Relaxed crystal structures

Mn3B4 (Immm), relaxed in PBE:
{"group": "Immm", "cell": {"a": 2.951, "b": 2.98, "c": 12.653}, "sites": [["Mn", "2a", 0, 0, 0], ["Mn", "4j", 0.5, 0, 0.185], ["B", "4i", 0, 0, 0.4327], ["B", "4j", 0.5, 0, 0.3562]]}

ScMn2B4 (Immm), relaxed in r2SCAN:
{"group": "Immm", "cell": {"a": 3.037, "b": 3.258, "c": 12.985}, "sites": [["Sc", "2a", 0, 0, 0], ["Mn", "4j", 0.5, 0, 0.1882], ["B", "4i", 0, 0, 0.4272], ["B", "4j", 0.5, 0, 0.3555]]}

MoMn2B4 (Immm), relaxed in PBE:
{"group": "Immm", "cell": {"a": 3.012, "b": 3.081, "c": 12.843}, "sites": [["Mo", "2a", 0, 0, 0], ["Mn", "4j", 0.5, 0, 0.1862], ["B", "4i", 0, 0, 0.428], ["B", "4j", 0.5, 0, 0.3523]]}

TcMn2B4 (Immm), relaxed in r2SCAN:
{"group": "Immm", "cell": {"a": 2.983, "b": 3.067, "c": 12.971}, "sites": [["Tc", "2a", 0, 0, 0], ["Mn", "4j", 0.5, 0, 0.1866], ["B", "4i", 0, 0, 0.4299], ["B", "4j", 0.5, 0, 0.3547]]}

V2Mn3Si2 (Immm), relaxed in r2SCAN:
{"group": "Immm", "cell": {"a": 4.099, "b": 3.994, "c": 11.659}, "sites": [["Mn", "2a", 0, 0, 0], ["Mn", "4i", 0, 0, 0.2489], ["V", "4j", 0.5, 0, 0.1235], ["Si", "4j", 0.5, 0, 0.3818]]}

V2Mn3Si2 (Immm), no spin, relaxed in r2SCAN:
{"group": "Immm", "cell": {"a": 3.859, "b": 3.889, "c": 11.376}, "sites": [["Mn", "2a", 0, 0, 0], ["Mn", "4i", 0, 0, 0.2468], ["V", "4j", 0.5, 0, 0.1248], ["Si", "4j", 0.5, 0, 0.3786]]}
